Relaxed surfaces of PtIn (P213)

Miller indices refer to the conventional cell with roughly a = 5.2 Å. A slab's termination, or an adsorbate's site, needn't be the most stable one. Unless it was free, the lattice is the bulk crystal's, which may come from another functional.

A (100) slab (8 In and 8 Pt atoms), relaxed in r2SCAN:
16
Lattice="5.2381 0 0 0 5.2381 0 0 0 23.2294" pbc="T T F"
In 0.956 2.077 7.209
Pt 1.746 4.706 7.487
In 4.351 4.532 7.872
Pt 3.517 1.913 8.261
Pt 0.731 0.905 9.82
In 1.803 3.498 9.912
Pt 4.446 3.448 10.722
In 3.396 0.817 10.772
In 0.777 1.802 12.458
Pt 1.827 4.409 12.508
In 4.422 4.359 13.318
Pt 3.35 1.714 13.409
Pt 0.898 0.707 14.969
In 1.732 3.325 15.357
Pt 4.365 3.151 15.742
In 3.575 0.542 16.02

A (100) slab with H added as an adsorbate (1 H, 16 In and 16 Pt atoms), relaxed in r2SCAN with the first 16 atoms held:
33
Lattice="5.2381 5.2381 0 -5.2381 5.2381 0 0 0 23.2294" pbc="T T F"
In 0.956 2.077 5.959
In 0.956 7.315 5.959
Pt -3.492 4.706 6.237
Pt 1.746 4.706 6.237
In -0.887 4.532 6.622
In 4.351 4.532 6.622
Pt -1.721 1.913 7.011
Pt -1.721 7.151 7.011
Pt 0.731 0.905 8.57
Pt 0.731 6.143 8.57
In -3.435 3.498 8.662
In 1.803 3.498 8.662
Pt -0.792 3.448 9.472
In -1.842 6.055 9.522
In 3.396 6.055 9.522
Pt -0.792 8.686 9.472
In 0.747 1.794 11.213
Pt -3.458 4.41 11.244
Pt 1.795 4.424 11.248
In 0.757 7.029 11.199
In -0.863 4.303 12.088
In -0.874 9.563 12.079
Pt -1.928 6.903 12.164
Pt 3.326 6.951 12.223
Pt -4.387 5.875 13.708
Pt 0.844 5.899 13.687
In 1.65 3.272 14.128
In 1.66 8.5 14.134
Pt -0.948 8.327 14.498
Pt -0.961 3.035 14.615
In -1.711 5.723 14.744
In 3.51 5.699 14.811
H -0.69 3.287 16.15

A (100) slab with H added as an adsorbate (1 H, 16 In and 16 Pt atoms), relaxed in r2SCAN with the first 16 atoms held:
33
Lattice="5.2381 5.2381 0 -5.2381 5.2381 0 0 0 23.2294" pbc="T T F"
In 0.956 2.077 5.959
In 0.956 7.315 5.959
Pt -3.492 4.706 6.237
Pt 1.746 4.706 6.237
In -0.887 4.532 6.622
In 4.351 4.532 6.622
Pt -1.721 1.913 7.011
Pt -1.721 7.151 7.011
Pt 0.731 0.905 8.57
Pt 0.731 6.143 8.57
In -3.435 3.498 8.662
In 1.803 3.498 8.662
Pt -0.792 3.448 9.472
In -1.842 6.055 9.522
In 3.396 6.055 9.522
Pt -0.792 8.686 9.472
In 0.744 1.785 11.222
Pt 1.775 4.419 11.241
In 0.745 7.052 11.201
Pt -3.457 4.436 11.273
In -0.87 4.332 12.08
In -0.85 9.608 12.058
Pt -1.916 6.931 12.17
Pt 3.304 6.939 12.161
Pt 0.827 5.966 13.706
Pt -4.345 5.921 13.836
In 1.764 3.38 13.943
In 1.756 8.554 14.124
Pt -0.831 3.074 14.528
Pt -0.87 8.407 14.471
In 3.44 5.738 14.787
In -1.667 5.768 14.806
H 0.348 1.764 15.077

A (100) slab with S added as an adsorbate (16 In, 16 Pt and 1 S atoms), relaxed in r2SCAN with the first 16 atoms held:
33
Lattice="5.2381 5.2381 0 -5.2381 5.2381 0 0 0 23.2294" pbc="T T F"
In 0.956 2.077 5.959
In 0.956 7.315 5.959
Pt -3.492 4.706 6.237
Pt 1.746 4.706 6.237
In -0.887 4.532 6.622
In 4.351 4.532 6.622
Pt -1.721 1.913 7.011
Pt -1.721 7.151 7.011
Pt 0.731 0.905 8.57
Pt 0.731 6.143 8.57
In -3.435 3.498 8.662
In 1.803 3.498 8.662
Pt -0.792 3.448 9.472
In -1.842 6.055 9.522
In 3.396 6.055 9.522
Pt -0.792 8.686 9.472
Pt -3.541 4.434 11.223
Pt 1.749 4.421 11.235
In 0.73 7.029 11.207
In 0.753 1.783 11.274
In -0.924 4.326 12.021
In 4.297 4.345 12.121
Pt 3.335 6.909 12.184
Pt -1.938 6.898 12.27
Pt 0.626 5.923 13.724
In 1.654 8.636 13.842
Pt 0.65 0.767 13.946
In 1.671 3.377 14.047
Pt -0.973 3.288 14.505
Pt -0.917 8.268 14.535
In -1.921 5.78 14.878
In 2.993 6.184 14.944
S -0.385 10.083 15.881

A (100) slab with S added as an adsorbate (16 In, 16 Pt and 1 S atoms), relaxed in r2SCAN with the first 16 atoms held:
33
Lattice="5.2381 5.2381 0 -5.2381 5.2381 0 0 0 23.2294" pbc="T T F"
In 0.956 2.077 5.959
In 0.956 7.315 5.959
Pt -3.492 4.706 6.237
Pt 1.746 4.706 6.237
In -0.887 4.532 6.622
In 4.351 4.532 6.622
Pt -1.721 1.913 7.011
Pt -1.721 7.151 7.011
Pt 0.731 0.905 8.57
Pt 0.731 6.143 8.57
In -3.435 3.498 8.662
In 1.803 3.498 8.662
Pt -0.792 3.448 9.472
In -1.842 6.055 9.522
In 3.396 6.055 9.522
Pt -0.792 8.686 9.472
In 0.685 1.785 11.217
Pt 1.716 4.425 11.219
In 0.761 7.061 11.22
Pt -3.537 4.467 11.266
In -0.951 4.343 12.082
In 4.311 4.359 12.064
Pt -1.953 6.957 12.091
Pt 3.317 6.927 12.289
Pt 0.766 5.934 13.717
Pt -4.482 5.846 13.827
In 1.709 3.277 13.863
In 1.751 8.508 14.113
Pt -0.894 8.387 14.466
Pt -0.82 3.45 14.638
In -1.813 5.904 14.79
In 3.173 5.583 14.935
S -0.146 1.573 15.882

A (100) slab (16 In and 16 Pt atoms), relaxed in r2SCAN with the first 16 atoms held:
32
Lattice="5.2381 5.2381 0 -5.2381 5.2381 0 0 0 23.2294" pbc="T T F"
In 0.956 2.077 5.959
In 0.956 7.315 5.959
Pt -3.492 4.706 6.237
Pt 1.746 4.706 6.237
In -0.887 4.532 6.622
In 4.351 4.532 6.622
Pt -1.721 1.913 7.011
Pt -1.721 7.151 7.011
Pt 0.731 0.905 8.57
Pt 0.731 6.143 8.57
In -3.435 3.498 8.662
In 1.803 3.498 8.662
Pt -0.792 3.448 9.472
In -1.842 6.055 9.522
In 3.396 6.055 9.522
Pt -0.792 8.686 9.472
In 0.768 1.798 11.204
In 0.767 7.038 11.203
Pt -3.42 4.408 11.259
Pt 1.817 4.408 11.257
In -0.827 4.367 12.063
In -0.828 9.606 12.063
Pt -1.899 6.962 12.159
Pt 3.338 6.962 12.157
Pt -4.348 5.944 13.718
Pt 0.894 5.943 13.714
In 1.732 3.327 14.096
In 1.732 8.567 14.098
Pt -0.872 3.164 14.483
Pt -0.872 8.403 14.483
In -1.661 5.797 14.773
In 3.575 5.798 14.775
